Relaxed structures from a DFT study of V on Ru's site at the antiphase boundary on (112) in RuAl (Pm-3m)

They can include metastable forms and reference structures, such as a clean host or a free molecule. Learned potentials proposed many of the starting structures, and made any amorphous part.

A guest at one site (Al80Ru79V, net moment 1.7 μB), relaxed in r2SCAN:
160
Lattice="8.4377 0 0 0 10.334 0 0 -1.3438 24.4593" pbc="T T T"
Al 2.109 1.097 0.576
Al 6.328 1.096 0.571
Ru 2.109 3.681 0.573
Ru 6.328 3.68 0.578
Al 2.109 6.263 0.573
Al 6.328 6.263 0.57
Ru 2.109 8.847 0.574
Ru 6.328 8.847 0.575
Ru 4.221 1.952 1.792
Ru 8.436 1.952 1.792
Al 0.002 4.537 1.788
Al 4.216 4.537 1.788
Ru 4.22 7.119 1.79
Ru 8.437 7.119 1.79
Al 0.001 9.703 1.788
Al 4.218 9.703 1.788
Ru 2.109 0.225 3.012
Ru 6.328 0.227 3.003
Al 2.109 2.812 3
Al 6.328 2.81 3.012
Ru 2.109 5.393 3.009
Ru 6.328 5.393 3.003
Al 2.109 7.977 3.006
Al 6.328 7.977 3.008
Al 4.224 1.085 4.226
Al 8.433 1.085 4.226
Ru 0.001 3.667 4.222
Ru 4.218 3.667 4.222
Al 4.222 6.253 4.223
Al 8.434 6.253 4.223
Ru 0.002 8.834 4.222
Ru 4.217 8.834 4.222
Ru 2.109 1.95 5.426
Ru 6.328 1.956 5.448
Al 2.109 4.529 5.446
Al 6.328 4.534 5.438
Ru 2.109 7.11 5.436
Ru 6.328 7.118 5.44
Al 6.328 9.708 5.434
Al 2.109 9.695 5.456
Ru 0.001 0.227 6.654
Ru 4.218 0.227 6.654
Al 0.006 2.799 6.674
Al 4.212 2.799 6.674
Ru -0.001 5.39 6.652
Ru 4.22 5.39 6.652
Al 0.014 7.968 6.661
Al 4.205 7.968 6.661
Al 2.109 1.088 7.849
Ru 6.328 8.812 7.841
Al 6.328 1.065 7.894
Ru 2.109 3.665 7.876
Ru 6.328 3.653 7.868
Al 2.109 6.231 7.88
Al 6.328 6.221 7.886
Ru 2.109 8.849 7.933
Al 4.276 9.666 9.021
Al 8.38 9.666 9.021
Al 4.223 4.513 9.055
Al 8.433 4.513 9.055
Ru 4.224 7.087 9.111
Ru 8.432 7.087 9.111
Ru 0.025 1.906 9.158
Ru 4.194 1.906 9.158
Al 6.328 2.724 10.243
Al 2.109 2.762 10.247
Al 2.109 7.784 10.25
Al 6.328 7.884 10.226
V 2.109 0.033 10.447
Ru 6.328 0.134 10.435
Ru 2.109 5.298 10.449
Ru 6.328 5.306 10.446
Al 4.263 1.078 11.507
Al 8.393 1.078 11.507
Al 0.001 6.228 11.458
Al 4.217 6.228 11.458
Ru 4.225 8.841 11.498
Ru 8.431 8.841 11.498
Ru 4.221 3.658 11.56
Ru 8.436 3.658 11.56
Ru 6.328 4.107 12.841
Ru 6.328 9.292 12.824
Ru 2.109 9.363 12.776
Ru 2.109 4.114 12.853
Al 2.109 6.727 12.941
Al 6.328 6.706 12.936
Al 6.328 1.546 12.99
Al 2.109 1.587 12.979
Ru 4.222 7.626 13.929
Ru 8.434 7.626 13.929
Ru 4.225 2.455 13.968
Ru 8.431 2.455 13.968
Al 0 5.037 14.147
Al 4.219 5.037 14.147
Al 4.225 -0.139 14.156
Al 8.432 -0.139 14.156
Ru 6.328 0.65 15.291
Ru 2.109 0.651 15.268
Ru 2.109 5.824 15.263
Ru 6.328 5.822 15.265
Al 2.109 8.402 15.313
Al 6.328 8.399 15.331
Al 2.109 3.235 15.351
Al 6.328 3.235 15.35
Al 0.002 1.516 16.508
Al 4.217 1.516 16.508
Ru 0 4.092 16.525
Ru 4.219 4.092 16.525
Al 0 6.687 16.491
Al 4.218 6.687 16.491
Ru 0.002 9.251 16.519
Ru 4.217 9.251 16.519
Al 2.109 -0.224 17.724
Al 6.328 -0.227 17.729
Ru 2.109 2.354 17.743
Ru 6.328 2.354 17.743
Al 2.109 4.947 17.722
Al 6.328 4.946 17.722
Ru 2.109 7.523 17.73
Ru 6.328 7.52 17.735
Al 0 3.216 18.95
Al 4.219 3.216 18.95
Ru 0 5.8 18.946
Ru 4.219 5.8 18.946
Al 0 8.381 18.947
Al 4.219 8.381 18.947
Ru 0 0.631 18.95
Ru 4.219 0.631 18.95
Ru 2.109 -1.088 20.167
Ru 6.328 -1.089 20.169
Al 2.109 1.494 20.169
Al 6.328 1.494 20.169
Ru 2.109 4.081 20.166
Ru 6.328 4.081 20.168
Al 2.109 6.663 20.162
Al 6.328 6.662 20.165
Al 0 -0.228 21.383
Al 4.219 -0.228 21.383
Ru 0 2.356 21.383
Ru 4.219 2.356 21.383
Al 0 4.939 21.38
Al 4.219 4.939 21.38
Ru 0 7.522 21.382
Ru 4.218 7.522 21.382
Ru 2.109 0.628 22.6
Ru 6.328 0.627 22.599
Al 2.109 3.212 22.6
Al 6.328 3.211 22.603
Ru 2.109 5.795 22.597
Ru 6.328 5.795 22.597
Al 2.109 8.378 22.601
Al 6.328 8.377 22.603
Ru 0.001 -1.1 23.815
Ru 4.218 -1.1 23.815
Al -0.001 1.484 23.818
Al 4.22 1.484 23.818
Ru 0 4.067 23.814
Ru 4.218 4.067 23.814
Al 0 6.65 23.816
Al 4.219 6.65 23.816

A guest at one site (Al80Ru79V), relaxed in r2SCAN:
160
Lattice="8.4377 0 0 0 10.334 0 0 -1.3438 24.4593" pbc="T T T"
Al 2.158 1.057 0.535
Al 6.279 1.057 0.535
Ru 1.998 3.607 0.644
Ru 6.44 3.607 0.644
Al 2.112 6.257 0.572
Al 6.325 6.257 0.572
Ru 2.109 8.842 0.573
Ru 6.329 8.842 0.573
Ru 4.219 1.952 1.777
Al 4.219 4.537 1.785
Al 0 4.753 1.762
Ru 4.219 7.128 1.787
Ru 0 7.196 1.792
Al 0 9.713 1.786
Al 4.219 9.713 1.796
V 0 2.134 1.874
Ru 2.051 0.302 2.981
Ru 6.387 0.302 2.981
Ru 2.113 5.415 3.014
Ru 6.325 5.415 3.014
Al 2.127 8.011 3.016
Al 6.311 8.011 3.016
Al 2.26 2.855 3.076
Al 6.178 2.855 3.076
Ru 0 3.55 4.017
Al 4.219 1.113 4.229
Al 0 6.25 4.222
Al 4.219 6.306 4.221
Ru 0 8.83 4.225
Ru 4.219 8.878 4.227
Al 0 1.02 4.34
Ru 4.219 3.734 4.285
Al 2.075 4.553 5.442
Al 6.363 4.553 5.442
Ru 2.108 7.138 5.449
Ru 6.33 7.138 5.449
Al 2.107 9.724 5.442
Al 6.331 9.724 5.442
Ru 2.105 1.971 5.456
Ru 6.332 1.971 5.456
Ru 0 0.24 6.705
Ru 4.219 0.254 6.661
Al 0 2.831 6.65
Al 4.219 2.821 6.689
Ru 0 5.414 6.655
Ru 4.219 5.419 6.653
Al 0 7.991 6.671
Al 4.219 8.002 6.667
Al 2.119 1.099 7.903
Al 6.319 1.099 7.903
Ru 2.106 3.696 7.874
Ru 6.332 3.696 7.874
Al 2.114 6.264 7.896
Al 6.324 6.264 7.896
Ru 2.108 8.858 7.879
Ru 6.33 8.858 7.879
Ru 0 1.966 9.123
Ru 4.219 1.971 9.139
Al 0 4.552 9.061
Al 4.219 4.558 9.057
Ru 0 7.127 9.124
Ru 4.219 7.136 9.128
Al 0 9.712 9.082
Al 4.219 9.726 9.057
Al 2.106 2.752 10.252
Al 6.332 2.752 10.252
Al 2.107 7.916 10.251
Al 6.331 7.916 10.251
Ru 2.111 0.169 10.461
Ru 6.327 0.169 10.461
Ru 2.109 5.336 10.459
Ru 6.328 5.336 10.459
Al 0 1.1 11.45
Al 4.219 1.099 11.46
Al 0 6.265 11.451
Al 4.219 6.266 11.454
Ru 0 3.688 11.556
Ru 4.219 3.689 11.554
Ru 0 8.85 11.557
Ru 4.219 8.854 11.553
Ru 2.11 4.06 12.838
Ru 6.328 4.06 12.838
Ru 2.11 9.227 12.839
Ru 6.328 9.227 12.839
Al 2.108 1.482 12.94
Al 6.33 1.482 12.94
Al 2.109 6.649 12.939
Al 6.329 6.649 12.939
Ru 0 2.412 13.936
Ru 4.219 2.413 13.933
Ru 0 7.579 13.936
Ru 4.219 7.58 13.934
Al 0 -0.168 14.139
Al 4.219 -0.169 14.14
Al 0 5 14.135
Al 4.219 4.999 14.139
Ru 2.109 0.611 15.266
Ru 6.329 0.611 15.266
Al 2.111 3.19 15.333
Al 6.327 3.19 15.333
Ru 2.109 5.778 15.266
Ru 6.329 5.778 15.266
Al 2.11 8.356 15.334
Al 6.328 8.356 15.334
Al 0 1.484 16.493
Al 4.219 1.485 16.488
Ru 0 4.057 16.512
Ru 4.219 4.055 16.517
Al 4.219 6.65 16.491
Al 0 6.651 16.491
Ru 0 9.222 16.514
Ru 4.219 9.222 16.517
Al 2.108 -0.255 17.718
Al 6.33 -0.255 17.718
Ru 2.111 2.324 17.732
Ru 6.326 2.324 17.732
Al 2.109 4.913 17.719
Al 6.328 4.913 17.719
Ru 2.111 7.489 17.732
Ru 6.327 7.489 17.732
Ru 0 0.609 18.943
Ru 4.219 0.61 18.935
Al 0 3.198 18.925
Al 4.219 3.192 18.945
Ru 0 5.778 18.94
Ru 4.219 5.776 18.944
Al 0 8.36 18.938
Al 4.219 8.359 18.944
Ru 2.108 -1.108 20.159
Ru 6.33 -1.108 20.159
Al 2.115 1.473 20.162
Al 6.322 1.473 20.162
Ru 2.109 4.06 20.164
Ru 6.328 4.06 20.164
Al 2.11 6.642 20.165
Al 6.328 6.642 20.165
Ru 0 2.359 21.343
Al 0 -0.236 21.383
Al 4.219 -0.238 21.366
Ru 4.219 2.346 21.383
Al 0 4.94 21.374
Al 4.219 4.923 21.385
Ru 0 7.515 21.369
Ru 4.219 7.51 21.378
Ru 2.118 0.617 22.591
Ru 6.319 0.617 22.591
Al 2.11 3.192 22.616
Al 6.328 3.192 22.616
Ru 2.113 5.782 22.594
Ru 6.325 5.782 22.594
Al 2.094 8.365 22.598
Al 6.344 8.365 22.598
Al 0 1.504 23.703
Ru 4.219 -1.12 23.787
Al 4.219 1.484 23.831
Ru 4.219 4.043 23.823
Ru 0 4.076 23.795
Al 4.219 6.633 23.817
Al 0 6.666 23.799
Ru 0 -1.056 23.858

A guest at one site (Al80Ru79V), relaxed in r2SCAN:
160
Lattice="8.4377 0 0 0 10.334 0 0 -1.3438 24.4593" pbc="T T T"
Al 2.109 0.968 0.544
Al 2.109 6.337 0.544
Al 6.328 1.117 0.581
Ru 6.328 3.679 0.567
Al 6.328 6.272 0.574
Ru 2.109 8.832 0.577
Ru 6.328 8.859 0.574
V 2.109 3.627 0.735
Ru 0.136 2.072 1.729
Ru 4.083 2.072 1.729
Al 4.345 4.614 1.834
Al 8.312 4.614 1.834
Ru 0.003 7.149 1.791
Ru 4.216 7.149 1.791
Al 4.226 9.741 1.785
Al 8.431 9.741 1.785
Ru 2.109 5.284 2.863
Ru 2.109 0.224 3.011
Ru 6.328 0.274 2.996
Al 6.328 2.831 2.995
Al 2.109 7.962 3.019
Al 6.328 8.022 3.003
Ru 6.328 5.448 3.066
Al 2.109 2.747 3.214
Al 0.001 1.113 4.217
Al 4.217 1.113 4.217
Ru 4.227 3.694 4.232
Ru 8.429 3.694 4.232
Al 0.034 6.278 4.221
Al 4.185 6.278 4.221
Ru 4.22 8.859 4.224
Ru 8.436 8.859 4.224
Ru 6.328 1.968 5.442
Al 2.109 4.553 5.435
Ru 2.109 7.131 5.45
Ru 6.328 7.14 5.443
Al 2.109 9.705 5.444
Al 6.328 9.73 5.437
Ru 2.109 1.943 5.527
Al 6.328 4.549 5.471
Ru 0.001 0.26 6.659
Ru 4.218 0.26 6.659
Al 4.236 2.842 6.676
Al 8.421 2.842 6.676
Ru 0.003 5.43 6.659
Ru 4.216 5.43 6.659
Al 4.22 8.005 6.666
Al 8.436 8.005 6.666
Al 2.109 1.08 7.941
Al 6.328 1.103 7.895
Ru 2.109 3.693 7.873
Ru 6.328 3.698 7.893
Al 2.109 6.263 7.903
Al 6.328 6.267 7.898
Ru 2.109 8.855 7.876
Ru 6.328 8.863 7.873
Ru 4.221 1.974 9.129
Ru 8.435 1.974 9.129
Al 0.003 4.565 9.059
Al 4.215 4.565 9.059
Ru 4.22 7.143 9.127
Ru 8.437 7.143 9.127
Al 0.001 9.728 9.058
Al 4.218 9.728 9.058
Al 2.109 2.755 10.254
Al 6.328 2.751 10.263
Al 2.109 7.921 10.253
Al 6.328 7.92 10.254
Ru 2.109 0.17 10.463
Ru 6.328 0.171 10.456
Ru 2.109 5.34 10.461
Ru 6.328 5.34 10.459
Al -0.001 1.103 11.454
Al 4.22 1.103 11.454
Al 4.22 6.272 11.452
Al 8.436 6.272 11.452
Ru 0.001 3.692 11.555
Ru 4.217 3.692 11.555
Ru 0 8.859 11.555
Ru 4.219 8.859 11.555
Ru 2.109 4.058 12.839
Ru 6.328 4.06 12.838
Ru 2.109 9.224 12.841
Ru 6.328 9.228 12.837
Al 2.109 1.479 12.939
Al 6.328 1.48 12.941
Al 2.109 6.646 12.938
Al 6.328 6.648 12.94
Ru 0 2.412 13.934
Ru 4.219 2.412 13.934
Ru 0 7.579 13.933
Ru 4.219 7.579 13.933
Al 0 -0.169 14.138
Al 4.219 -0.169 14.138
Al 4.22 4.999 14.137
Al 8.437 4.999 14.137
Ru 2.109 0.611 15.265
Ru 6.328 0.611 15.266
Al 2.109 3.188 15.334
Al 6.328 3.19 15.329
Ru 2.109 5.777 15.265
Ru 6.328 5.779 15.267
Al 2.109 8.355 15.333
Al 6.328 8.355 15.331
Al 0.001 1.482 16.491
Al 4.218 1.482 16.491
Ru -0.001 4.055 16.514
Ru 4.219 4.055 16.514
Al 0 6.65 16.492
Al 4.218 6.65 16.492
Ru 4.22 9.22 16.515
Ru 8.437 9.22 16.515
Al 2.109 -0.255 17.716
Al 6.328 -0.252 17.717
Ru 2.109 2.322 17.735
Ru 6.328 2.326 17.726
Al 2.109 4.916 17.71
Al 6.328 4.914 17.717
Ru 2.109 7.491 17.731
Ru 6.328 7.491 17.733
Ru 0.001 0.607 18.939
Ru 4.217 0.607 18.939
Al 4.222 3.191 18.937
Al 8.435 3.191 18.937
Ru -0.001 5.774 18.942
Ru 4.219 5.774 18.942
Al 0 8.357 18.943
Al 4.219 8.357 18.943
Ru 2.109 4.068 20.146
Ru 2.109 -1.106 20.158
Ru 6.328 -1.101 20.16
Al 2.109 1.473 20.175
Al 6.328 1.482 20.152
Ru 6.328 4.067 20.16
Al 2.109 6.649 20.159
Al 6.328 6.643 20.167
Al 0.02 -0.24 21.374
Al 4.199 -0.24 21.374
Ru -0.001 2.347 21.364
Ru 4.219 2.347 21.364
Al 0 4.922 21.391
Al 4.219 4.922 21.391
Ru 4.22 7.507 21.374
Ru 8.437 7.507 21.374
Ru 6.328 0.595 22.564
Al 2.109 3.222 22.557
Al 6.328 3.2 22.601
Ru 2.109 5.794 22.583
Ru 6.328 5.771 22.597
Al 6.328 8.349 22.596
Al 2.109 8.378 22.595
Ru 2.109 0.666 22.663
Al 4.284 1.461 23.748
Al 8.372 1.461 23.748
Ru 4.229 -1.105 23.805
Ru 8.427 -1.105 23.805
Ru 0.05 4.018 23.849
Ru 4.169 4.018 23.849
Al 4.226 6.638 23.809
Al 8.43 6.638 23.809

A guest at one site (Al80Ru79V), relaxed in r2SCAN:
160
Lattice="8.4377 0 0 0 10.334 0 0 -1.3438 24.4593" pbc="T T T"
Al 2.107 1.098 0.571
Al 6.327 1.098 0.571
Ru 2.107 3.68 0.576
Ru 6.326 3.68 0.576
Al 2.108 6.264 0.573
Al 6.326 6.264 0.573
Ru 2.108 8.848 0.575
Ru 6.326 8.848 0.575
Ru 4.217 1.957 1.791
Ru 8.436 1.955 1.792
Al 4.217 4.542 1.787
Al 8.436 4.538 1.79
Ru 4.217 7.124 1.791
Ru 8.436 7.121 1.794
Al 4.217 9.708 1.786
Al 8.436 9.705 1.789
Ru 2.108 0.231 3.007
Ru 6.326 0.231 3.007
Al 2.107 2.813 3.011
Al 6.327 2.813 3.011
Ru 2.106 5.396 3.01
Ru 6.328 5.396 3.01
Al 2.107 7.981 3.009
Al 6.327 7.981 3.009
Al 4.217 1.094 4.223
Al 8.436 1.093 4.226
Ru 4.217 3.675 4.221
Ru 8.436 3.673 4.229
Al 4.217 6.261 4.22
Al 8.436 6.259 4.229
Ru 4.217 8.843 4.22
Ru 8.436 8.842 4.225
Ru 2.107 1.955 5.447
Ru 6.327 1.955 5.447
Al 2.108 4.539 5.446
Al 6.325 4.539 5.446
Ru 2.108 7.124 5.441
Ru 6.326 7.124 5.442
Al 2.109 9.709 5.44
Al 6.325 9.709 5.44
Ru 4.217 5.408 6.644
Ru 4.217 0.242 6.65
Ru 8.436 0.236 6.656
Al 4.217 2.823 6.666
Al 8.436 2.806 6.686
Ru 8.436 5.395 6.657
Al 4.217 7.985 6.661
Al 8.436 7.976 6.667
Al 2.094 1.081 7.899
Al 6.34 1.081 7.899
Ru 2.101 3.672 7.877
Ru 6.333 3.672 7.877
Al 2.105 6.244 7.887
Al 6.328 6.244 7.887
Ru 2.107 8.844 7.862
Ru 6.327 8.844 7.862
Al 4.217 4.528 9.04
Al 4.217 9.688 9.046
Ru 4.217 1.928 9.098
Al 8.436 4.534 9.079
Ru 4.217 7.108 9.106
Ru 8.436 7.108 9.114
Al 8.436 9.696 9.054
Ru 8.436 1.962 9.208
Al 2.139 2.736 10.247
Al 6.294 2.736 10.247
Al 2.112 7.896 10.231
Al 6.322 7.896 10.231
Ru 2.123 0.137 10.436
Ru 6.311 0.137 10.436
Ru 2.113 5.316 10.427
Ru 6.321 5.316 10.427
Al 4.217 1.07 11.44
Al 8.436 6.182 11.437
Al 8.436 0.89 11.473
Ru 4.217 3.671 11.537
Al 4.217 6.233 11.454
Ru 4.217 8.817 11.548
Ru 8.436 8.747 11.552
V 8.436 3.523 11.788
Ru 2.058 4.115 12.808
Ru 6.376 4.116 12.808
Ru 2.107 9.262 12.839
Ru 6.327 9.262 12.839
Al 2.109 1.528 12.922
Al 6.325 1.528 12.922
Al 2.089 6.708 12.937
Al 6.345 6.709 12.937
Ru 4.217 2.441 13.921
Ru 4.217 7.592 13.937
Ru 8.436 2.414 13.964
Ru 8.436 7.615 13.973
Al 4.217 -0.156 14.139
Al 4.217 5.008 14.138
Al 8.436 -0.171 14.165
Al 8.436 5.033 14.158
Ru 2.11 0.643 15.26
Ru 6.323 0.643 15.26
Al 2.113 3.221 15.325
Al 6.321 3.221 15.325
Ru 2.104 5.809 15.266
Ru 6.329 5.809 15.266
Al 2.112 8.388 15.338
Al 6.321 8.388 15.338
Al 4.217 1.505 16.492
Al 8.436 1.496 16.515
Ru 4.217 4.075 16.513
Ru 8.436 4.068 16.511
Al 4.217 6.669 16.494
Al 8.436 6.668 16.504
Ru 4.217 9.242 16.52
Ru 8.436 9.239 16.53
Al 2.108 -0.232 17.72
Al 6.326 -0.232 17.72
Ru 2.109 2.343 17.731
Ru 6.325 2.343 17.731
Al 2.106 4.931 17.718
Al 6.327 4.931 17.718
Ru 2.108 7.51 17.738
Ru 6.325 7.51 17.738
Ru 4.217 0.621 18.945
Al 4.217 3.205 18.942
Al 8.436 3.207 18.942
Ru 4.217 5.789 18.945
Ru 8.436 5.791 18.947
Al 4.217 8.372 18.946
Ru 8.436 0.623 18.953
Al 8.436 8.372 18.952
Ru 2.108 -1.093 20.166
Ru 6.325 -1.093 20.166
Al 2.109 1.489 20.162
Al 6.325 1.489 20.162
Ru 2.108 4.073 20.165
Ru 6.326 4.073 20.165
Al 2.108 6.654 20.165
Al 6.325 6.654 20.165
Al 4.217 -0.233 21.38
Al 8.436 -0.235 21.384
Ru 8.436 2.35 21.379
Ru 4.217 2.351 21.38
Al 4.217 4.935 21.38
Al 8.436 4.932 21.38
Ru 4.217 7.517 21.381
Ru 8.436 7.516 21.384
Ru 2.108 0.625 22.596
Ru 6.326 0.625 22.596
Al 2.107 3.207 22.601
Al 6.327 3.207 22.601
Ru 2.106 5.791 22.598
Ru 6.327 5.791 22.598
Al 2.107 8.375 22.602
Al 6.327 8.375 22.602
Ru 4.217 -1.101 23.813
Ru 8.436 -1.102 23.815
Al 4.217 1.483 23.816
Al 8.436 1.482 23.816
Ru 4.217 4.066 23.813
Ru 8.436 4.066 23.815
Al 4.217 6.649 23.815
Al 8.436 6.65 23.82

A guest at one site (Al80Ru79V, net moment 0.7 μB), relaxed in r2SCAN:
160
Lattice="8.4377 0 0 0 10.334 0 0 -1.3438 24.4593" pbc="T T T"
Al 2.109 1.092 0.573
Al 6.328 1.09 0.564
Ru 2.109 3.678 0.564
Ru 6.328 3.675 0.575
Al 2.109 6.258 0.57
Al 6.328 6.257 0.566
Ru 2.109 8.84 0.572
Ru 6.328 8.839 0.573
Ru 4.222 1.946 1.788
Ru 8.434 1.946 1.788
Al 0.004 4.532 1.785
Al 4.215 4.532 1.785
Ru 4.22 7.113 1.787
Ru 8.436 7.113 1.787
Al 0.003 9.696 1.789
Al 4.216 9.696 1.789
Ru 2.109 0.226 3.009
Ru 6.328 0.224 2.993
Al 2.109 2.819 2.979
Al 6.328 2.806 3.01
Ru 2.109 5.397 3.005
Ru 6.328 5.391 3.001
Al 2.109 7.979 3.006
Al 6.328 7.976 3.01
Al 4.229 1.08 4.226
Al 8.427 1.08 4.226
Ru 0.001 3.668 4.217
Ru 4.218 3.668 4.217
Al 4.223 6.253 4.225
Al 8.433 6.253 4.225
Ru 0.005 8.831 4.225
Ru 4.214 8.831 4.225
Ru 2.109 1.966 5.391
Ru 6.328 1.952 5.442
Al 2.109 4.54 5.443
Al 6.328 4.531 5.441
Ru 2.109 7.126 5.45
Ru 6.328 7.117 5.443
Al 6.328 9.714 5.424
Al 2.109 9.704 5.461
Ru 0.009 0.217 6.661
Ru 4.209 0.217 6.661
Al 0.004 2.801 6.667
Al 4.215 2.801 6.667
Ru 0.001 5.395 6.654
Ru 4.217 5.395 6.654
Al 0.029 7.969 6.667
Al 4.19 7.969 6.667
Al 2.109 1.179 7.764
Ru 6.328 8.783 7.814
Al 6.328 1.064 7.878
Ru 6.328 3.643 7.872
Ru 2.109 3.686 7.879
Al 2.109 6.246 7.888
Al 6.328 6.207 7.894
Ru 2.109 8.964 8.13
Al 4.389 9.667 9.023
Al 8.267 9.667 9.023
Al 4.228 4.509 9.053
Al 8.428 4.509 9.053
Ru 0.007 7.094 9.12
Ru 4.212 7.094 9.12
Ru 0.033 1.89 9.159
Ru 4.186 1.89 9.159
V 2.109 -0.07 10.193
Al 2.109 2.732 10.242
Al 6.328 2.715 10.239
Al 6.328 7.876 10.229
Ru 2.109 5.264 10.45
Ru 6.328 5.297 10.446
Al 2.109 7.699 10.354
Ru 6.328 0.148 10.467
Al 0.009 1.045 11.495
Al 4.21 1.045 11.495
Al 0.001 6.205 11.464
Al 4.218 6.205 11.464
Ru 4.225 8.837 11.497
Ru 8.431 8.837 11.497
Ru 4.222 3.633 11.558
Ru 8.435 3.633 11.558
Ru 2.109 9.368 12.732
Ru 6.328 4.08 12.838
Ru 6.328 9.249 12.829
Al 6.328 1.51 12.949
Ru 2.109 4.081 12.851
Al 6.328 6.674 12.934
Al 2.109 1.565 13.008
Al 2.109 6.689 12.96
Ru -0.001 7.605 13.917
Ru 4.219 7.605 13.917
Ru 4.229 2.432 13.961
Ru 8.428 2.432 13.961
Al 0.002 -0.158 14.147
Al 4.217 -0.158 14.147
Al 0.001 5.015 14.144
Al 4.217 5.015 14.144
Ru 2.109 0.633 15.279
Ru 6.328 0.628 15.269
Al 6.328 3.212 15.344
Ru 2.109 5.805 15.267
Ru 6.328 5.802 15.26
Al 2.109 8.389 15.295
Al 6.328 8.377 15.331
Al 2.109 3.216 15.35
Al 4.222 1.497 16.502
Al 8.435 1.497 16.502
Ru 4.22 4.073 16.521
Ru 8.437 4.073 16.521
Al 4.22 6.669 16.487
Al 8.436 6.669 16.487
Ru 0.004 9.233 16.512
Ru 4.215 9.233 16.512
Al 2.109 -0.243 17.725
Al 6.328 -0.244 17.717
Ru 2.109 2.335 17.739
Ru 6.328 2.336 17.739
Al 2.109 4.928 17.721
Al 6.328 4.929 17.718
Ru 2.109 7.506 17.72
Ru 6.328 7.503 17.732
Ru 4.22 0.615 18.946
Ru 8.436 0.615 18.946
Al 0.001 3.2 18.945
Al 4.218 3.2 18.945
Ru -0.001 5.786 18.942
Ru 4.22 5.786 18.942
Al 0.001 8.366 18.941
Al 4.218 8.366 18.941
Ru 2.109 -1.102 20.164
Ru 6.328 -1.102 20.164
Al 2.109 1.48 20.164
Al 6.328 1.481 20.165
Ru 2.109 4.069 20.163
Ru 6.328 4.068 20.163
Al 6.328 6.649 20.162
Al 2.109 6.651 20.155
Al 0 -0.24 21.38
Al 4.219 -0.24 21.38
Ru 0 2.344 21.379
Ru 4.219 2.344 21.379
Al 0 4.928 21.377
Al 4.219 4.928 21.377
Ru 0.001 7.511 21.378
Ru 4.218 7.511 21.378
Ru 2.109 0.619 22.598
Ru 6.328 0.617 22.595
Al 2.109 3.203 22.595
Al 6.328 3.201 22.598
Ru 2.109 5.787 22.593
Ru 6.328 5.786 22.594
Al 2.109 8.369 22.599
Al 6.328 8.368 22.599
Ru 0.001 -1.109 23.813
Ru 4.218 -1.109 23.813
Al 4.22 1.475 23.814
Al 8.436 1.475 23.814
Ru 0 4.059 23.81
Ru 4.219 4.059 23.81
Al 0 6.642 23.813
Al 4.219 6.642 23.813
